Relaxed surfaces of CuTe (P-3m1)

Miller indices refer to the conventional cell with roughly a = 4.0 Å, c = 6.7 Å. A slab's termination, or an adsorbate's site, needn't be the most stable one. Unless it was free, the lattice is the bulk crystal's, which may come from another functional.

A (0001) slab (4 Cu and 4 Te atoms), relaxed in RPBE:
8
Lattice="3.8796 0 0 -1.9398 3.3598 0 0 0 25.414" pbc="T T F"
Te 0 2.24 5.643
Cu 1.94 1.12 6.988
Cu 0 2.24 8.313
Te 1.94 1.12 9.659
Te 0 2.24 15.755
Cu 1.94 1.12 17.1
Cu 0 2.24 18.426
Te 1.94 1.12 19.771

A (0001) slab with CO added as an adsorbate (1 C, 12 Cu, 1 O and 12 Te atoms), relaxed in RPBE with the first 15 atoms held:
26
Lattice="0 6.7196 0 -5.8193 3.3598 0 0 0 25.414" pbc="T T F"
Te -3.88 2.24 4.393
Te 0 2.24 4.393
Te -1.94 5.6 4.393
Cu -1.94 1.12 5.738
Cu -3.88 4.48 5.738
Cu 0 4.48 5.738
Cu -3.88 2.24 7.063
Cu 0 2.24 7.063
Cu -1.94 5.6 7.063
Te -1.94 1.12 8.409
Te -3.88 4.48 8.409
Te 0 4.48 8.409
Te -3.88 2.24 14.505
Te 0 2.24 14.505
Te -1.94 5.6 14.505
Cu -1.94 1.12 15.843
Cu -3.88 4.48 15.843
Cu 0 4.48 15.843
Cu -3.88 2.239 17.161
Cu 0 2.24 17.16
Cu -1.939 5.6 17.16
Te -1.94 1.12 18.499
Te -3.88 4.48 18.497
Te 0 4.48 18.499
C -3.88 4.184 23.054
O -3.88 5.235 23.496

A (0001) slab with CO2H added as an adsorbate (1 C, 12 Cu, 1 H, 2 O and 12 Te atoms), relaxed in RPBE with the first 15 atoms held:
28
Lattice="0 6.7196 0 -5.8193 3.3598 0 0 0 25.414" pbc="T T F"
Te -3.88 2.24 4.393
Te 0 2.24 4.393
Te -1.94 5.6 4.393
Cu -1.94 1.12 5.738
Cu -3.88 4.48 5.738
Cu 0 4.48 5.738
Cu -3.88 2.24 7.063
Cu 0 2.24 7.063
Cu -1.94 5.6 7.063
Te -1.94 1.12 8.409
Te -3.88 4.48 8.409
Te 0 4.48 8.409
Te -3.88 2.24 14.505
Te 0 2.24 14.505
Te -1.94 5.6 14.505
Cu -0.001 4.48 15.679
Cu -1.942 1.127 15.847
Cu -3.881 4.477 15.839
Cu -3.867 2.248 17.154
Cu -0.005 2.206 17.161
Cu -1.994 5.642 17.159
Te -0.01 4.477 18.39
Te -1.947 1.135 18.518
Te -3.893 4.479 18.514
H -4.717 2.745 20.535
C -5.58 7.759 20.731
O -4.986 8.836 21.246
O -0.176 3.46 21.337
